Relaxed structures: Fm-3m PtIn2(110) on Pnma TiSi(210)

5 cells of PtIn2(110) on 3 of TiSi(210), with [1-11] along [1-21]; the film is strained by +3.0% and −1.9% in the plane and −0.5% along its normal. The learned potential PET-MAD placed the film on the substrate, for up to three pairs of terminations. DFT then relaxed up to 6 Å on each side of the interface, with the rest of the substrate held and the rest of the film rigid, and the same atoms of each slab alone.

The interface (60 In, 30 Pt, 60 Si and 60 Ti atoms), relaxed in r2SCAN+rVV10:
210
Lattice="4.9881 9.7399 0 -9.9762 9.7399 0 0 0 38.4" pbc="T T F"
Si 0.737 1.668 7.26
Si -3.233 6.538 7.259
Si 1.755 6.538 7.259
Si -4.251 11.408 7.26
Si 0.737 11.408 7.26
Si -3.233 16.278 7.259
Ti -3.108 4.033 7.699
Ti 1.88 4.033 7.699
Ti -4.375 8.901 7.697
Ti 0.613 8.901 7.697
Ti -3.108 13.773 7.699
Ti -4.375 18.641 7.697
Si -0.665 3.433 7.973
Si -6.817 8.303 7.971
Si -1.829 8.303 7.971
Si 3.159 8.303 7.971
Si -5.653 13.173 7.973
Si -0.665 13.173 7.973
Ti -5.636 6.01 8.118
Ti -0.648 6.01 8.118
Ti -6.835 10.879 8.116
Ti -1.847 10.879 8.116
Ti 3.141 10.879 8.116
Ti -5.636 15.75 8.118
Si -4.328 4.338 9.842
Si 0.66 4.338 9.842
Si -8.144 9.208 9.841
Si -3.156 9.208 9.841
Si 1.832 9.208 9.841
Si -4.328 14.078 9.842
Ti 0.654 1.777 9.928
Ti -3.149 6.647 9.928
Ti 1.839 6.647 9.928
Ti -4.334 11.517 9.928
Ti 0.654 11.517 9.928
Ti -3.149 16.387 9.928
Ti -1.879 3.752 10.439
Ti -5.604 8.623 10.439
Ti -0.616 8.623 10.439
Ti 4.372 8.623 10.439
Ti -6.868 13.492 10.439
Ti -1.879 13.492 10.439
Si -5.738 6.073 10.619
Si -0.75 6.073 10.619
Si -6.733 10.943 10.618
Si -1.745 10.943 10.618
Si 3.243 10.943 10.618
Si -5.738 15.813 10.619
Si -4.266 6.991 12.234
Si 0.722 6.991 12.234
Si -8.204 11.861 12.234
Si -3.216 11.861 12.234
Si 1.772 11.861 12.234
Si -4.266 16.731 12.234
Ti -4.349 4.425 12.38
Ti 0.639 4.425 12.38
Ti -8.121 9.295 12.38
Ti -3.133 9.295 12.38
Ti 1.855 9.295 12.38
Ti -4.349 14.165 12.38
Ti -0.639 1.549 12.871
Ti -1.855 6.419 12.871
Ti 3.133 6.419 12.871
Ti -5.627 11.289 12.871
Ti -0.639 11.289 12.871
Ti -1.855 16.159 12.871
Si -1.771 3.853 13.025
Si -5.716 8.724 13.023
Si -0.718 8.725 13.006
Si 4.269 8.726 13.032
Si -6.758 13.595 13.019
Si -1.773 13.592 13.012
Si 1.774 4.82 14.64
Si -4.262 9.665 14.649
Si 0.735 9.679 14.631
Si -3.23 14.534 14.631
Si -3.225 4.788 14.66
Si -9.232 9.672 14.671
Ti -4.374 7.096 14.798
Ti 0.62 7.132 14.821
Ti -8.087 11.992 14.833
Ti -3.107 11.971 14.806
Ti 1.884 11.982 14.829
Ti -4.364 16.854 14.798
Ti -0.615 4.228 15.319
Ti -1.854 9.108 15.269
Ti 3.13 9.153 15.346
Ti -5.635 13.995 15.313
Ti -0.647 13.97 15.299
Si -0.66 1.678 15.416
Si -1.799 6.526 15.418
Si 3.179 6.576 15.432
Ti -6.827 9.085 15.36
Si -5.672 11.41 15.43
Si -0.664 11.417 15.413
Si -1.809 16.259 15.401
Ti 1.86 4.936 17.145
Si -3.195 7.472 17.103
Ti -3.155 14.638 17.142
Si -3.194 17.193 17.105
Si 0.721 2.617 17.221
Ti -3.162 4.912 17.205
Si 1.812 7.501 17.215
Ti -9.354 9.773 17.225
Ti -4.373 9.755 17.178
Ti 0.627 9.779 17.153
Si -4.308 12.326 17.191
Si 0.694 12.32 17.247
Ti -1.826 2.105 17.571
Ti -5.627 6.816 17.617
Ti -0.619 6.951 17.601
Ti -6.842 11.727 17.631
Ti -1.914 11.763 17.555
Ti -5.636 16.677 17.654
Si -1.792 9.245 17.835
Si -0.696 4.467 17.896
Si -0.742 14.035 17.942
Si -5.681 14.085 17.932
Si 3.164 9.289 18.04
Si -6.829 9.179 18.063
Pt 0.766 3.567 19.624
Pt 1.852 10.826 19.632
In 2.04 6.096 19.838
In -3.478 6.84 19.838
In 0.271 8.662 19.91
In -5.039 10.402 19.927
Pt -5.074 15.357 19.889
In -3.952 17.872 19.915
In -0.339 1.098 19.988
In -2.285 3.794 19.968
Pt -6.088 7.804 19.999
Pt -2.486 9.498 20.035
In -2.36 14.976 20.018
In -0.782 11.743 20.129
In -6.564 12.982 20.234
In -0.031 4.889 22.034
Pt -2.741 5.43 22.11
Pt 1.186 7.362 22.107
In 2.455 9.839 22.143
In -5.457 6.118 22.188
In -1.601 7.95 22.178
In -8.526 11.897 22.213
In 1.006 12.714 22.234
Pt -1.687 13.373 22.185
In -4.426 13.885 22.202
In -5.987 16.699 22.158
Pt -4.76 19.179 22.23
In -7.01 9.009 22.278
In -3.01 10.938 22.307
Pt -5.736 11.437 22.325
In -0.54 1.128 24.433
Pt 0.697 3.588 24.43
In -2.024 4.047 24.414
In 1.971 6.022 24.37
In -3.481 6.918 24.39
Pt -6.24 7.456 24.443
In 0.466 8.851 24.363
Pt 1.728 11.297 24.428
In -0.996 11.835 24.437
In -2.506 14.769 24.433
Pt -5.256 15.27 24.44
In -3.994 17.691 24.416
Pt -2.259 9.387 24.456
In -4.979 9.876 24.463
In -6.54 12.878 24.477
In -0.029 5.004 26.653
Pt -2.764 5.506 26.654
In -5.498 6.01 26.654
Pt 1.227 7.455 26.654
In -1.508 7.958 26.654
In -7.012 8.9 26.653
In 2.483 9.906 26.654
In -3.022 10.848 26.653
Pt -5.756 11.351 26.654
In -8.491 11.854 26.654
In 0.968 12.796 26.653
Pt -1.766 13.299 26.654
In -4.501 13.802 26.654
In -6.015 16.692 26.653
Pt -4.759 19.142 26.654
In -0.533 1.123 28.869
Pt 0.729 3.557 28.93
In -2 4.048 28.866
In 1.991 5.996 28.866
In -3.525 6.966 28.869
Pt -6.254 7.453 28.93
In 0.465 8.915 28.869
Pt -2.264 9.401 28.93
In -4.993 9.892 28.866
Pt 1.727 11.349 28.93
In -1.002 11.839 28.866
In -6.518 12.81 28.869
In -2.528 14.758 28.869
Pt -5.256 15.245 28.93
In -3.995 17.683 28.866
Pt -2.763 5.506 31.021
Pt 1.227 7.454 31.021
Pt -5.756 11.35 31.021
Pt -1.766 13.298 31.021
Pt -4.759 19.142 31.021
In -0.068 5.065 31.136
In -5.458 5.945 31.139
In -1.467 7.893 31.139
In -7.052 8.961 31.136
In 2.523 9.841 31.139
In -3.061 10.909 31.136
In -8.451 11.789 31.139
In 0.929 12.857 31.136
In -4.46 13.737 31.139
In -6.054 16.753 31.136

The strained slab of Fm-3m PtIn2(110) alone (60 In and 30 Pt atoms), relaxed in r2SCAN+rVV10:
90
Lattice="4.9881 9.7399 0 -9.9762 9.7399 0 0 0 25.6" pbc="T T F"
In -0.532 1.143 7.191
In -1.951 3.996 7.193
In 2.039 5.944 7.193
In -3.526 6.991 7.193
In 0.464 8.937 7.192
In -4.948 9.844 7.19
In -0.956 11.792 7.191
In -6.516 12.83 7.19
In -2.526 14.779 7.191
In -3.949 17.633 7.192
Pt 0.754 3.544 7.325
Pt -6.231 7.442 7.325
Pt -2.241 9.391 7.324
Pt 1.75 11.337 7.324
Pt -5.232 15.232 7.325
Pt -2.739 5.493 9.394
Pt 1.251 7.441 9.394
Pt -5.732 11.337 9.398
Pt -1.742 13.285 9.397
Pt -4.735 19.129 9.395
In -0.003 5.004 9.484
In -5.475 5.982 9.484
In -1.485 7.93 9.484
In -6.987 8.901 9.484
In 2.506 9.878 9.484
In -2.997 10.849 9.484
In -8.468 11.825 9.485
In 0.994 12.796 9.484
In -4.478 13.774 9.485
In -5.989 16.692 9.484
In -0.491 1.093 11.67
Pt 0.751 3.546 11.696
In -1.997 4.05 11.669
In 1.994 5.997 11.67
In -3.484 6.937 11.67
Pt -6.231 7.441 11.696
In 0.507 8.885 11.67
Pt -2.241 9.389 11.696
In -4.988 9.893 11.671
Pt 1.749 11.337 11.696
In -0.998 11.841 11.671
In -6.478 12.782 11.671
In -2.487 14.73 11.671
Pt -5.234 15.234 11.697
In -3.991 17.685 11.67
In -0.006 4.99 13.913
Pt -2.741 5.493 13.914
In -5.476 5.997 13.915
Pt 1.25 7.441 13.914
In -1.485 7.945 13.915
In -6.99 8.886 13.913
In 2.505 9.893 13.915
In -2.999 10.834 13.913
Pt -5.734 11.337 13.914
In -8.469 11.841 13.915
In 0.991 12.782 13.913
Pt -1.743 13.285 13.914
In -4.478 13.789 13.915
In -5.992 16.678 13.913
Pt -4.736 19.129 13.914
In -0.51 1.109 16.129
In -1.977 4.034 16.126
In 2.013 5.982 16.126
In -3.503 6.953 16.129
In 0.488 8.901 16.129
In -4.97 9.878 16.126
In -0.979 11.826 16.126
In -6.495 12.797 16.129
In -2.505 14.745 16.129
In -3.972 17.67 16.126
Pt 0.752 3.544 16.19
Pt -6.231 7.44 16.19
Pt -2.241 9.388 16.19
Pt 1.75 11.336 16.19
Pt -5.234 15.232 16.19
Pt -2.741 5.492 18.281
Pt 1.25 7.44 18.281
Pt -5.733 11.336 18.281
Pt -1.743 13.284 18.281
Pt -4.736 19.128 18.281
In -0.046 5.052 18.397
In -5.435 5.931 18.399
In -1.444 7.879 18.399
In -7.029 8.948 18.397
In 2.546 9.827 18.399
In -3.038 10.896 18.397
In -8.428 11.775 18.399
In 0.952 12.844 18.397
In -4.437 13.723 18.399
In -6.031 16.74 18.397
